Relaxed point defects in Al2PAs (P3m1)

Each is one defect in a periodic cell, named by the atoms that it adds and removes. Nearby atoms may have rearranged, and its site needn't be the most stable one. Unless it was free, the lattice is the bulk crystal's, which may come from another functional.

One interstitial P atom (Al24As12P13, charge -1), loosely relaxed in r2SCAN:
49
Lattice="7.8724 0 -6.4674 -3.9362 6.8177 -6.4674 3.9362 6.8177 6.4674" pbc="T T T"
P 4.739 6.092 -10.805
As 1.91 7.912 -7.352
As 5.853 7.937 -7.408
As 3.848 4.504 -7.328
Al 5.845 5.672 -6.551
Al 1.862 5.636 -6.466
Al 3.881 9.072 -6.531
Al 7.808 9.094 -6.533
Al 5.865 12.465 -6.481
Al 7.843 2.253 -6.44
Al -2.052 5.738 -6.444
P -0.898 6.099 -4.353
P 5.924 5.737 -4.165
P 3.963 2.282 -4.106
P 7.846 2.406 -4.08
P 2.127 5.68 -4.102
P 3.888 9.1 -4.149
P 7.827 9.069 -4.137
P 0.002 9.232 -4.123
P 5.681 12.483 -4.11
Al 5.935 1.122 -3.352
Al 4.042 4.546 -3.362
Al 7.847 4.641 -3.37
Al -1.974 8.011 -3.396
Al 1.914 7.968 -3.386
Al 5.854 7.975 -3.377
Al 3.78 11.348 -3.363
Al 0.244 4.459 -3.281
Al 7.552 11.251 -3.284
As 1.926 1.168 -0.921
As -0.039 4.516 -0.866
As 3.904 4.543 -0.905
As 7.817 4.548 -0.907
As 1.905 7.941 -0.915
As 9.809 7.939 -0.873
As 5.849 7.954 -0.908
As 3.821 11.344 -0.918
As -0.048 11.36 -0.935
Al 3.872 9.09 -0.052
Al 3.895 2.27 -0.015
Al 1.926 5.68 -0.036
Al 5.853 5.684 -0.032
Al 7.83 9.059 -0.008
P 1.941 5.748 2.342
P 5.836 5.745 2.337
P 3.942 9.08 2.332
Al 3.899 4.63 3.091
Al 1.955 7.994 3.127
Al 5.915 7.991 3.105

One interstitial P atom (Al24As12P13, charge -3), relaxed in r2SCAN:
49
Lattice="7.8724 0 -6.4674 -3.9362 6.8177 -6.4674 3.9362 6.8177 6.4674" pbc="T T T"
P 3.916 6.804 -11.324
Al 3.932 4.778 -9.983
Al 2.173 7.838 -9.983
Al 5.713 7.843 -9.986
As 3.933 4.566 -7.443
As 1.99 7.92 -7.446
As 5.865 7.933 -7.44
Al 1.937 5.638 -6.554
Al 5.935 5.668 -6.553
Al 3.913 9.115 -6.553
Al 7.816 9.08 -6.545
Al 7.895 2.129 -6.272
Al -2.116 5.73 -6.265
Al 5.998 12.582 -6.253
P 4.05 2.238 -4.161
P 2.098 5.624 -4.153
P -0.073 9.033 -4.16
P 7.868 9.206 -4.16
P 5.936 5.799 -4.148
P 3.835 9.034 -4.149
P 7.9 2.692 -3.962
P -1.596 5.498 -3.958
P 5.528 12.288 -3.944
Al 4.058 4.524 -3.398
Al 1.908 7.886 -3.398
Al 5.886 8.055 -3.397
Al 0.274 4.411 -3.262
Al 7.909 4.852 -3.263
Al 3.66 11.214 -3.25
As 1.996 1.114 -0.93
As 3.951 4.536 -0.919
As 1.939 7.931 -0.917
As 5.884 7.969 -0.915
As 9.835 7.98 -0.927
As -0.045 11.343 -0.924
As 0.053 4.431 -0.816
As 7.935 4.646 -0.814
As 3.79 11.359 -0.803
Al 3.961 2.232 -0.078
Al 7.883 9.121 -0.079
Al 1.959 5.667 -0.019
Al 5.907 5.677 -0.022
Al 3.912 9.09 -0.017
P 5.781 5.638 2.349
P 2.004 5.833 2.348
P 4.048 9.034 2.353
Al 3.842 4.505 3.098
Al 6.005 7.899 3.097
Al 1.988 8.084 3.101

One interstitial P atom (Al24As12P13, charge +2, atomic moments summing to 0.5 μB), loosely relaxed in r2SCAN:
49
Lattice="7.8724 0 -6.4674 -3.9362 6.8177 -6.4674 3.9362 6.8177 6.4674" pbc="T T T"
P 3.998 6.852 -7.845
As 3.904 4.431 -7.375
As 1.853 7.974 -7.395
As 6.007 8.01 -7.393
Al 1.862 5.615 -6.469
Al 5.957 5.61 -6.455
Al 3.901 9.164 -6.46
Al 5.873 12.466 -6.479
P 3.933 2.279 -4.102
P 7.882 2.289 -4.123
P -1.944 5.686 -4.12
P 1.972 5.688 -4.123
P 5.91 5.691 -4.113
P 0.024 9.125 -4.11
P 3.949 9.09 -4.12
P 7.906 9.092 -4.091
P 5.9 12.491 -4.109
Al 5.911 1.138 -3.422
Al 0.011 4.533 -3.382
Al 3.935 4.554 -3.384
Al 7.889 4.555 -3.379
Al -1.948 7.969 -3.439
Al 1.977 7.959 -3.388
Al 5.922 7.964 -3.387
Al 3.923 11.371 -3.375
Al 7.886 11.378 -3.402
As 1.974 1.117 -0.906
As 0.004 4.509 -0.925
As 3.902 4.568 -0.926
As 7.838 4.561 -0.923
As 1.974 7.919 -0.929
As 9.84 7.913 -0.893
As 5.886 7.962 -0.926
As 3.872 11.318 -0.917
As -0.024 11.382 -0.905
Al -0.008 2.25 -0.03
Al 3.805 2.372 0.027
Al 1.934 5.671 -0.02
Al 5.874 5.683 -0.032
Al 7.873 8.92 0.036
Al 3.924 9.061 -0.022
Al 1.95 12.497 -0.023
Al 0.184 9.187 0.051
P 1.975 5.689 2.345
P 5.906 5.692 2.338
P 3.946 9.083 2.346
Al 3.945 4.573 3.1
Al 1.994 7.944 3.115
Al 5.907 7.951 3.1

One interstitial P atom (Al24As12P13, charge -2, atomic moments summing to 0.5 μB), loosely relaxed in r2SCAN:
49
Lattice="7.8724 0 -6.4674 -3.9362 6.8177 -6.4674 3.9362 6.8177 6.4674" pbc="T T T"
P 4.011 6.864 -11.244
Al 3.913 4.73 -9.919
Al 2.122 7.845 -9.921
As 3.936 4.562 -7.416
As 1.991 7.929 -7.419
As 5.876 7.949 -7.434
Al 1.944 5.645 -6.545
Al 5.924 5.686 -6.548
Al 3.924 9.116 -6.544
Al 7.832 9.083 -6.526
Al 7.916 2.198 -6.353
Al -2.044 5.721 -6.344
Al 6.009 12.582 -6.291
P 5.896 5.803 -4.15
P 4.03 2.242 -4.149
P 2.044 5.62 -4.15
P 3.843 9.026 -4.148
P -0.057 9.053 -4.149
P 7.872 9.18 -4.14
P 7.877 2.636 -4.011
P -1.664 5.504 -3.998
P 5.57 12.31 -3.979
Al -2.106 7.874 -3.489
Al 4.018 4.528 -3.393
Al 1.908 7.884 -3.388
Al 5.884 8.049 -3.382
Al 0.214 4.379 -3.3
Al 7.842 4.814 -3.278
Al 3.682 11.219 -3.283
As 2.009 1.128 -0.929
As 0.034 4.477 -0.856
As 3.95 4.543 -0.918
As 1.944 7.935 -0.912
As 5.897 7.966 -0.908
As 9.855 7.981 -0.905
As -0.022 11.355 -0.903
As 7.937 4.633 -0.831
As 3.836 11.346 -0.836
Al 3.965 2.253 -0.065
Al 7.888 9.111 -0.063
Al 1.96 5.668 -0.026
Al 5.911 5.676 -0.026
Al 3.92 9.079 -0.023
P 5.79 5.642 2.347
P 1.964 5.782 2.35
P 4.03 9.002 2.347
Al 3.844 4.521 3.111
Al 5.996 7.898 3.097
Al 1.98 8.037 3.11

One interstitial As atom (Al24As13P12, charge +1), relaxed in r2SCAN:
49
Lattice="7.8724 0 -6.4674 -3.9362 6.8177 -6.4674 3.9362 6.8177 6.4674" pbc="T T T"
As 5.863 7.979 -7.393
As 3.93 4.495 -7.316
As 1.967 7.883 -7.34
Al 7.494 2.421 -6.735
Al 1.968 5.629 -6.454
Al 5.842 5.727 -6.473
Al 7.856 9.041 -6.49
Al 3.898 9.094 -6.508
Al 5.869 12.415 -6.463
Al 0.074 9.06 -6.423
P 7.089 2.662 -4.389
P -1.943 5.585 -4.101
P 2.012 5.663 -4.088
P 5.807 5.837 -4.097
P 7.878 9.091 -4.115
P 4.013 9.155 -4.127
P 5.917 12.463 -4.09
P 3.846 2.257 -4.025
P 0.316 9.062 -4.038
Al 0.034 4.538 -3.381
Al 5.767 1.044 -3.302
Al 3.952 4.544 -3.3
Al 7.727 4.726 -3.333
Al -1.547 7.751 -3.301
Al 2.193 7.902 -3.278
Al 5.907 8.052 -3.308
Al 0.036 11.332 -3.303
Al 7.885 11.333 -3.303
Al 3.936 11.379 -3.31
As -0.054 4.675 -0.959
As 7.796 4.543 -0.881
As 9.652 7.829 -0.934
As 5.837 7.961 -0.85
As -0.033 11.314 -0.862
As 3.91 11.351 -0.85
As 3.936 4.503 -0.834
As 1.972 7.891 -0.83
As 1.87 1.134 -0.681
Al 1.96 5.6 0.027
Al 5.863 5.705 0.043
Al 3.889 9.078 0.035
Al 1.921 12.425 0.023
Al 7.789 9.058 0.054
As 1.446 2.5 1.583
P 1.962 5.626 2.391
P 5.904 5.724 2.444
P 3.886 9.074 2.419
Al 1.915 7.916 3.097
Al 5.824 7.993 3.18

One interstitial As atom (Al24As13P12, charge +3), loosely relaxed in r2SCAN:
49
Lattice="7.8724 0 -6.4674 -3.9362 6.8177 -6.4674 3.9362 6.8177 6.4674" pbc="T T T"
As 4.044 6.824 -8.375
As 1.982 7.959 -7.356
As 3.944 4.543 -7.335
As 5.948 7.981 -7.328
Al -1.967 5.707 -6.454
Al 1.882 5.637 -6.412
Al 6.021 5.636 -6.388
Al 3.946 9.21 -6.401
Al 5.915 12.497 -6.443
P 3.935 2.339 -4.093
P 7.932 2.314 -4.066
P -1.906 5.713 -4.057
P 2.007 5.715 -4.073
P 5.951 5.707 -4.051
P 7.941 9.043 -4.089
P 4.001 9.126 -4.062
P 0.132 9.166 -4.096
P 5.938 12.521 -4.056
Al 5.881 1.21 -3.424
Al -1.819 8.049 -3.448
Al 7.912 11.292 -3.43
Al 0.063 4.546 -3.314
Al 3.972 4.599 -3.335
Al 7.938 4.591 -3.309
Al 2.05 7.975 -3.338
Al 5.947 7.97 -3.335
Al 3.952 11.399 -3.308
As 2.022 1.147 -0.858
As 0.053 4.532 -0.866
As 3.974 4.588 -0.885
As 7.877 4.599 -0.862
As 2.017 7.916 -0.89
As 9.894 7.946 -0.856
As 5.923 7.998 -0.884
As 3.896 11.339 -0.851
As 0.001 11.383 -0.862
Al 0.042 2.275 0.012
Al 3.883 2.38 0.033
Al 1.996 5.672 0.028
Al 5.922 5.726 0.023
Al 7.913 8.945 0.044
Al 3.956 9.083 0.029
Al 0.228 9.178 0.05
P 2.029 5.692 2.39
P 5.956 5.734 2.39
P 3.977 9.108 2.394
Al 4.004 4.608 3.143
Al 5.932 7.984 3.145
Al 2.049 7.942 3.151

One interstitial As atom (Al24As13P12, charge -1), loosely relaxed in r2SCAN:
49
Lattice="7.8724 0 -6.4674 -3.9362 6.8177 -6.4674 3.9362 6.8177 6.4674" pbc="T T T"
As 4.633 6.121 -10.816
As 1.917 7.906 -7.353
As 5.861 7.939 -7.403
As 3.839 4.493 -7.306
Al 5.843 5.67 -6.554
Al 1.856 5.638 -6.453
Al -2.023 5.726 -6.481
Al 3.884 9.071 -6.533
Al 7.812 9.096 -6.528
Al 5.867 12.459 -6.475
Al 7.848 2.254 -6.437
P -0.868 6.149 -4.392
P 5.914 5.732 -4.167
P 3.89 9.096 -4.151
P 3.979 2.272 -4.098
P 7.862 2.426 -4.078
P 2.129 5.676 -4.094
P 7.822 9.04 -4.134
P 0.031 9.253 -4.13
P 5.661 12.466 -4.104
Al 5.962 1.111 -3.351
Al 4.043 4.535 -3.36
Al 7.844 4.655 -3.369
Al 1.922 7.966 -3.386
Al 5.847 7.962 -3.375
Al -1.93 8.055 -3.384
Al 3.759 11.341 -3.368
Al 0.219 4.483 -3.293
Al 7.503 11.186 -3.246
As 1.929 1.17 -0.927
As -0.045 4.518 -0.874
As 3.905 4.542 -0.904
As 7.819 4.546 -0.908
As 1.905 7.94 -0.916
As 9.814 7.934 -0.866
As 5.851 7.952 -0.905
As 3.837 11.328 -0.928
As -0.046 11.358 -0.941
Al 3.901 2.267 -0.021
Al 1.921 5.677 -0.041
Al 5.855 5.682 -0.033
Al 7.834 9.049 0.005
Al 3.871 9.081 -0.048
P 1.941 5.752 2.338
P 5.83 5.76 2.335
P 3.939 9.092 2.333
Al 3.899 4.643 3.088
Al 1.962 7.992 3.133
Al 5.917 8.005 3.103

One interstitial As atom (Al24As13P12, charge -3), relaxed in r2SCAN:
49
Lattice="7.8724 0 -6.4674 -3.9362 6.8177 -6.4674 3.9362 6.8177 6.4674" pbc="T T T"
As 3.925 6.809 -11.326
Al 3.94 4.745 -9.957
Al 2.151 7.866 -9.955
As 3.956 4.575 -7.438
As 2.004 7.928 -7.439
As 5.884 7.95 -7.434
Al 1.96 5.645 -6.556
Al 5.954 5.685 -6.555
Al 3.928 9.122 -6.554
Al 3.971 2.311 -6.547
Al 7.919 2.193 -6.289
Al -2.051 5.714 -6.281
Al 5.961 12.564 -6.267
P 4.057 2.252 -4.162
P 2.129 5.634 -4.159
P 5.954 5.816 -4.154
P 3.847 9.035 -4.154
P -0.042 9.056 -4.163
P 7.886 9.204 -4.161
P 7.932 2.72 -3.963
P -1.558 5.508 -3.958
P 5.518 12.286 -3.941
Al -2.101 7.873 -3.495
Al 4.084 4.536 -3.401
Al 1.924 7.891 -3.4
Al 5.9 8.068 -3.398
Al 0.309 4.426 -3.274
Al 7.929 4.876 -3.278
Al 3.66 11.211 -3.258
As 2.013 1.122 -0.925
As 3.967 4.548 -0.922
As 1.96 7.946 -0.918
As 5.906 7.978 -0.914
As 9.86 7.992 -0.922
As -0.032 11.361 -0.92
As 0.075 4.466 -0.829
As 7.929 4.645 -0.831
As 3.827 11.354 -0.814
Al 3.974 2.244 -0.079
Al -0.034 9.098 -0.079
Al 1.983 5.685 -0.017
Al 5.918 5.689 -0.019
Al 3.935 9.094 -0.012
P 5.791 5.648 2.348
P 2.024 5.856 2.348
P 4.071 9.046 2.356
Al 3.855 4.521 3.104
Al 6.023 7.906 3.103
Al 2.01 8.102 3.107

One interstitial As atom (Al24As13P12, charge +2, atomic moments summing to 0.5 μB), relaxed in r2SCAN:
49
Lattice="7.8724 0 -6.4674 -3.9362 6.8177 -6.4674 3.9362 6.8177 6.4674" pbc="T T T"
As 4.016 6.875 -8.014
As 3.954 4.431 -7.319
As 1.87 8.015 -7.338
As 6.071 8.032 -7.32
Al -1.932 5.704 -6.458
Al 1.911 5.639 -6.429
Al 6.005 5.629 -6.414
Al 3.953 9.185 -6.418
Al 5.922 12.486 -6.448
P 3.963 2.304 -4.083
P 7.929 2.317 -4.092
P -1.895 5.704 -4.087
P 2.017 5.716 -4.084
P 5.951 5.707 -4.072
P 3.995 9.111 -4.078
P 7.951 9.099 -4.074
P 0.073 9.155 -4.082
P 5.943 12.515 -4.075
Al 5.933 1.178 -3.397
Al -1.885 7.999 -3.401
Al 2.023 7.985 -3.353
Al 5.966 7.979 -3.354
Al 7.931 11.368 -3.377
Al 0.06 4.555 -3.345
Al 3.976 4.575 -3.35
Al 7.933 4.581 -3.341
Al 3.969 11.391 -3.337
As 2.003 1.14 -0.873
As 0.049 4.532 -0.89
As 3.943 4.596 -0.893
As 7.886 4.579 -0.885
As 2.025 7.943 -0.897
As 9.886 7.929 -0.864
As 5.924 7.967 -0.897
As 3.924 11.339 -0.88
As 0.031 11.416 -0.872
Al 0.029 2.275 0.001
Al 1.976 5.697 0.013
Al 5.919 5.697 0
Al 3.973 9.082 0.009
Al 3.82 2.408 0.055
Al 7.91 8.921 0.052
Al 0.239 9.219 0.063
P 2.023 5.706 2.378
P 5.957 5.718 2.37
P 3.986 9.107 2.378
Al 3.997 4.601 3.134
Al 2.039 7.96 3.145
Al 5.943 7.976 3.132

One interstitial As atom (Al24As13P12, charge -2, atomic moments summing to 0.5 μB), loosely relaxed in r2SCAN:
49
Lattice="7.8724 0 -6.4674 -3.9362 6.8177 -6.4674 3.9362 6.8177 6.4674" pbc="T T T"
As 3.991 6.894 -11.267
Al 3.937 4.71 -9.893
Al 2.094 7.867 -9.906
As 3.957 4.576 -7.406
As 2.002 7.939 -7.415
As 5.898 7.967 -7.425
Al 3.968 2.305 -6.535
Al 1.962 5.655 -6.545
Al 5.946 5.702 -6.548
Al 3.938 9.122 -6.547
Al -1.993 5.721 -6.346
Al 5.974 12.585 -6.305
P 4.035 2.257 -4.154
P 2.074 5.628 -4.153
P 5.922 5.808 -4.153
P 3.861 9.021 -4.153
P -0.026 9.071 -4.147
P 7.887 9.184 -4.141
P 7.908 2.655 -4.02
P -1.622 5.5 -3.992
P 5.569 12.304 -3.976
Al -2.046 7.889 -3.464
Al 4.042 4.54 -3.395
Al 1.929 7.889 -3.388
Al 5.902 8.053 -3.385
Al 0.25 4.383 -3.312
Al 7.872 4.828 -3.288
Al 3.695 11.206 -3.286
As 2.025 1.143 -0.925
As 0.061 4.517 -0.871
As 3.965 4.558 -0.92
As 1.964 7.953 -0.912
As 5.916 7.973 -0.911
As 9.868 8 -0.915
As -0.01 11.379 -0.892
As 7.934 4.634 -0.843
As 3.865 11.345 -0.84
Al 3.979 2.269 -0.064
Al -0.019 9.106 -0.057
Al 1.985 5.69 -0.02
Al 5.923 5.687 -0.022
Al 3.942 9.084 -0.018
Al 0.055 2.262 0.085
P 4.053 9.004 2.348
P 5.811 5.646 2.351
P 1.992 5.799 2.352
Al 3.865 4.534 3.122
Al 6.016 7.901 3.102
Al 1.997 8.053 3.108

One interstitial Al atom (Al25As12P12, charge +3), relaxed in r2SCAN:
49
Lattice="7.8724 0 -6.4674 -3.9362 6.8177 -6.4674 3.9362 6.8177 6.4674" pbc="T T T"
Al 3.96 6.845 -11.897
As 3.972 4.524 -7.32
As 1.939 7.944 -7.322
As 5.913 7.992 -7.318
Al 2.025 5.688 -6.475
Al 5.885 5.723 -6.47
Al 3.919 9.052 -6.473
Al 3.924 2.257 -6.422
Al -0.004 9.109 -6.427
P 7.895 2.206 -4.15
P -2.015 5.754 -4.152
P 6.035 12.565 -4.156
P 3.926 2.3 -4.056
P 2 5.725 -4.115
P 5.912 5.689 -4.108
P 0.06 9.133 -4.063
P 3.993 9.098 -4.112
P 7.913 9.07 -4.063
Al 0.077 4.564 -3.39
Al 7.885 4.609 -3.382
Al 3.939 11.345 -3.393
Al 5.856 1.194 -3.276
Al 3.945 4.572 -3.322
Al -1.868 8.023 -3.274
Al 2.019 7.983 -3.328
Al 5.938 7.952 -3.323
Al 7.916 11.293 -3.276
As 3.905 4.534 -0.873
As 7.769 4.471 -0.936
As -0.005 4.69 -0.942
As 5.938 7.93 -0.874
As 1.991 7.992 -0.878
As 4.071 11.317 -0.946
As 1.928 1.124 -0.82
As 9.871 7.934 -0.826
As 0.017 11.389 -0.837
Al -0.014 2.474 -0.117
Al 9.702 5.579 -0.117
Al 2.137 12.404 -0.12
Al 1.996 5.731 -0.016
Al 5.859 5.677 -0.014
Al 0.03 9.08 0.037
Al 3.977 9.058 -0.017
P 1.998 5.687 2.365
P 5.947 5.711 2.367
P 3.954 9.118 2.365
Al 3.975 4.588 3.123
Al 2.018 7.95 3.128
Al 5.901 7.969 3.131

One interstitial Al atom (Al25As12P12, charge +2, atomic moments summing to 0.4 μB), loosely relaxed in r2SCAN:
49
Lattice="7.8724 0 -6.4674 -3.9362 6.8177 -6.4674 3.9362 6.8177 6.4674" pbc="T T T"
Al 3.954 6.839 -11.859
As 3.963 4.536 -7.329
As 1.952 7.943 -7.329
As 5.91 7.983 -7.333
Al 2.009 5.684 -6.477
Al 5.89 5.717 -6.475
Al 3.924 9.062 -6.476
Al 3.932 2.267 -6.449
P 3.941 2.306 -4.08
P 7.897 2.252 -4.138
P -1.974 5.727 -4.138
P 2.003 5.718 -4.112
P 5.918 5.703 -4.109
P 0.062 9.126 -4.083
P 3.98 9.097 -4.111
P 7.908 9.08 -4.085
P 5.981 12.537 -4.136
Al 0.07 4.564 -3.372
Al 7.88 4.599 -3.368
Al 3.944 11.348 -3.365
Al 5.87 1.187 -3.291
Al 3.955 4.575 -3.328
Al -1.874 8.015 -3.296
Al 2.016 7.977 -3.329
Al 5.935 7.963 -3.327
Al 7.911 11.308 -3.293
As 3.916 4.545 -0.873
As 7.778 4.487 -0.922
As 0.001 4.67 -0.924
As 5.931 7.936 -0.873
As 1.989 7.978 -0.874
As 4.043 11.312 -0.917
As 0.008 11.374 -0.857
As 1.952 1.136 -0.844
As 9.86 7.944 -0.849
Al -0.004 2.444 -0.105
Al 9.718 5.597 -0.102
Al 2.107 12.421 -0.105
Al 3.941 2.29 0.015
Al 1.992 5.718 -0.005
Al 5.869 5.681 -0.003
Al 0.023 9.082 0.013
Al 3.969 9.059 -0.003
P 1.995 5.691 2.375
P 5.942 5.702 2.377
P 3.967 9.114 2.377
Al 3.97 4.575 3.123
Al 2.01 7.961 3.124
Al 5.924 7.969 3.129

As in place of one Al atom (Al47As25P24, charge +2), relaxed in r2SCAN:
96
Lattice="0 0 12.9348 11.8085 6.8177 0 0 13.6353 0" pbc="T T T"
Al 3.981 2.332 0.035
Al 2.042 5.689 0.034
Al 5.923 5.691 0.002
Al 0.003 9.076 0.002
Al 7.833 9.141 0.033
Al 1.944 12.44 0.036
Al 5.895 12.505 0.002
Al 9.782 12.506 0.03
Al 9.868 19.254 0.032
P 11.807 9.091 2.336
P 3.951 2.283 2.389
P 1.985 5.688 2.389
P 5.905 5.681 2.372
P 0.002 9.093 2.372
P 3.938 9.091 2.365
P 7.861 9.098 2.388
P 1.969 12.484 2.391
P 5.908 12.5 2.372
P 9.828 12.506 2.386
P 7.876 15.907 2.366
P 9.841 19.301 2.387
Al 0 4.601 3.116
Al 5.889 7.947 3.138
Al 9.791 7.924 3.117
Al 1.97 7.97 3.137
Al 3.951 11.353 3.137
Al 2.015 14.745 3.114
Al 5.92 14.766 3.138
Al 9.841 14.786 3.138
Al 7.858 18.17 3.138
Al 3.948 4.551 3.156
Al 7.862 11.368 3.153
Al 11.807 18.17 3.154
As 1.964 1.14 5.571
As 0.003 4.538 5.573
As 3.942 4.55 5.606
As 1.973 7.955 5.592
As 5.906 7.956 5.593
As 9.848 7.958 5.574
As 0.003 11.358 5.603
As 3.936 11.363 5.593
As 7.87 11.365 5.603
As 5.908 14.774 5.594
As 9.841 14.772 5.594
As 7.876 18.178 5.594
Al 0.004 2.273 6.429
Al 3.943 2.276 6.445
Al 1.975 5.686 6.448
Al 7.872 9.093 6.449
Al 1.971 12.497 6.449
Al 9.841 12.501 6.446
Al 9.844 19.313 6.446
Al 5.916 5.686 6.455
Al 0.005 9.083 6.455
Al 3.941 9.092 6.459
Al 5.902 12.503 6.455
Al 7.876 15.908 6.463
P 0 2.27 8.822
P 3.937 2.273 8.834
P 1.965 5.679 8.839
P 5.907 5.681 8.833
P 9.842 5.688 8.835
P 0.003 9.091 8.834
P 3.939 9.093 8.841
P 7.875 9.088 8.839
P 1.969 12.505 8.84
P 5.91 12.497 8.833
P 9.849 12.499 8.836
P 7.874 15.908 8.844
Al 1.962 1.144 9.533
Al 0.001 4.534 9.535
Al 9.846 7.958 9.537
Al 3.94 4.547 9.576
Al 7.87 4.547 9.583
Al 5.901 7.948 9.584
Al 1.967 7.957 9.58
Al -0.001 11.36 9.575
Al 3.941 11.366 9.583
Al 7.874 11.364 9.576
Al 5.905 14.766 9.581
Al 9.845 14.775 9.583
As 3.957 4.557 12.044
As 7.884 4.561 12.05
As 1.958 7.932 12.048
As 0.002 11.345 12.044
As 3.924 11.383 12.05
As 7.86 11.37 12.045
As 5.881 14.773 12.049
As 9.852 14.752 12.05
As 0.008 4.575 12.069
As 9.807 7.933 12.068
As 5.924 7.954 12.05
As 2 14.759 12.068
As 0.005 2.27 12.894
Al 3.939 9.092 12.926
Al 7.877 15.907 12.927

P in place of one Al atom (Al47As24P25, charge +2), relaxed in r2SCAN:
96
Lattice="0 0 12.9348 11.8085 6.8177 0 0 13.6353 0" pbc="T T T"
Al 3.955 2.332 0.03
Al 2.029 5.666 0.028
Al 5.928 5.693 0.005
Al 0 9.065 0.005
Al 7.86 9.146 0.028
Al 1.926 12.461 0.028
Al 5.884 12.509 0.004
Al 9.79 12.48 0.027
Al 9.884 19.274 0.028
P 0 2.271 2.244
P 3.956 2.284 2.385
P 1.988 5.692 2.383
P 5.907 5.681 2.378
P 0 9.086 2.377
P 3.938 9.09 2.368
P 7.854 9.102 2.384
P 1.966 12.478 2.384
P 5.902 12.499 2.377
P 9.822 12.508 2.383
P 7.873 15.907 2.365
P 9.843 19.292 2.385
Al 0 4.597 3.085
Al 5.888 7.947 3.143
Al 9.792 7.924 3.084
Al 1.97 7.97 3.143
Al 3.947 11.352 3.142
Al 2.013 14.744 3.086
Al 5.919 14.765 3.142
Al 9.836 14.786 3.142
Al 7.859 18.168 3.143
Al 3.947 4.552 3.156
Al -0.001 11.347 3.156
Al 7.859 11.368 3.155
As 1.959 1.143 5.548
As 0 4.533 5.547
As 9.85 7.958 5.546
As 3.942 4.547 5.606
As 1.969 7.952 5.6
As 5.905 7.953 5.6
As 3.935 11.362 5.6
As 7.869 11.365 5.607
As 5.903 14.772 5.599
As 9.841 14.768 5.6
As 7.874 18.179 5.6
As 11.807 18.175 5.607
Al 0.001 2.272 6.412
Al 3.933 2.271 6.444
Al 1.965 5.676 6.44
Al 9.843 5.687 6.445
Al 7.88 9.088 6.441
Al 1.968 12.506 6.441
Al 9.847 12.494 6.445
Al 5.912 5.683 6.462
Al 0.002 9.084 6.461
Al 3.938 9.09 6.464
Al 5.901 12.502 6.461
Al 7.875 15.907 6.462
P 0 2.271 8.803
P 3.929 2.268 8.837
P 1.963 5.677 8.833
P 5.906 5.682 8.84
P 9.84 5.69 8.837
P 0.001 9.089 8.84
P 3.936 9.09 8.845
P 7.879 9.086 8.833
P 1.969 12.508 8.834
P 5.904 12.499 8.84
P 9.85 12.491 8.838
P 7.873 15.907 8.844
Al 1.949 1.145 9.542
Al 0.002 4.524 9.543
Al 9.854 7.963 9.543
Al 3.937 4.545 9.573
Al 7.87 4.545 9.59
Al 1.964 7.952 9.589
Al 5.905 7.952 9.59
Al 3.936 11.365 9.59
Al 7.87 11.362 9.575
Al 5.901 14.769 9.589
Al 9.842 14.769 9.589
Al 11.807 18.18 9.573
As 3.964 4.56 12.04
As 0.001 11.332 12.041
As 7.848 11.378 12.042
As 1.907 1.176 12.091
As 0.005 4.471 12.091
As 7.895 4.568 12.057
As 1.959 7.922 12.056
As 5.936 7.961 12.057
As 9.896 7.984 12.089
As 3.909 11.387 12.056
As 9.849 14.735 12.055
As 5.871 14.779 12.056
P 0.001 2.269 12.917
Al 3.939 9.091 12.927
Al 7.875 15.907 12.925

Al in place of one P atom (Al49As24P23, charge -2), relaxed in r2SCAN:
96
Lattice="0 0 12.9348 11.8085 6.8177 0 0 13.6353 0" pbc="T T T"
Al 0.006 2.28 2.385
P 1.98 5.745 2.373
P 5.889 5.678 2.373
P 0.001 9.113 2.375
P 3.937 9.091 2.359
P 7.813 9.076 2.372
P 2.02 12.454 2.373
P 5.92 12.496 2.374
P 9.821 12.573 2.369
P 3.996 15.893 2.371
P 7.873 15.917 2.364
P 9.796 19.281 2.369
Al 3.909 4.534 3.108
Al 9.795 7.933 3.135
Al 1.976 7.983 3.115
Al 5.874 7.953 3.116
Al 3.961 11.342 3.116
Al -0.001 11.396 3.108
Al 7.895 11.353 3.107
Al 11.798 11.425 3.136
Al 2.016 14.741 3.138
Al 5.931 14.771 3.115
Al 9.831 14.809 3.117
Al 7.853 18.166 3.116
As 3.925 4.543 5.581
As 7.86 4.543 5.587
As 0 4.593 5.625
As 9.802 7.939 5.624
As 1.966 7.966 5.586
As 5.895 7.951 5.587
As 0.002 11.376 5.581
As 3.947 11.361 5.587
As 7.879 11.36 5.58
As 2.004 14.749 5.626
As 5.915 14.768 5.587
As 9.84 14.789 5.588
Al 0.002 2.276 6.398
Al 1.971 5.697 6.466
Al 5.893 5.679 6.45
Al 9.832 5.678 6.456
Al 0.003 9.107 6.451
Al 3.937 9.093 6.452
Al 7.861 9.09 6.465
Al 1.98 12.492 6.466
Al 5.916 12.496 6.45
Al 9.838 12.516 6.458
Al 3.948 15.906 6.458
Al 7.873 15.913 6.458
P 0 2.276 8.796
P 3.957 2.288 8.829
P 1.99 5.697 8.839
P 5.905 5.685 8.836
P -0.001 9.092 8.837
P 3.936 9.093 8.832
P 7.851 9.107 8.837
P 1.967 12.474 8.838
P 5.902 12.504 8.836
P 9.816 12.517 8.828
P 7.871 15.911 8.84
P 9.84 19.294 8.827
Al 9.826 7.948 9.548
Al 11.803 11.383 9.549
Al 1.98 14.765 9.548
Al 3.939 4.548 9.611
Al 7.869 4.546 9.602
Al 1.967 7.959 9.602
Al 5.898 7.957 9.602
Al 3.937 11.361 9.602
Al 7.865 11.37 9.611
Al 5.903 14.775 9.603
Al 9.837 14.777 9.603
Al 11.804 18.178 9.612
As 9.827 7.952 11.981
As 11.806 11.379 11.982
As 1.978 14.764 11.981
As 3.922 4.542 12.072
As 7.867 4.55 12.061
As 1.962 7.957 12.061
As 5.905 7.953 12.061
As 0.001 11.379 12.073
As 3.94 11.367 12.061
As 7.882 11.359 12.071
As 5.903 14.771 12.062
As 9.842 14.78 12.062
Al 0.001 2.274 12.875
Al 1.939 5.676 12.933
Al 5.895 5.679 12.931
Al 9.835 5.713 12.929
Al 0.002 9.105 12.932
Al 3.937 9.092 12.92
Al 7.893 9.075 12.932
Al 1.979 12.527 12.932
Al 5.916 12.497 12.932
Al 9.867 12.498 12.93
Al 3.915 15.891 12.931
Al 7.872 15.913 12.925
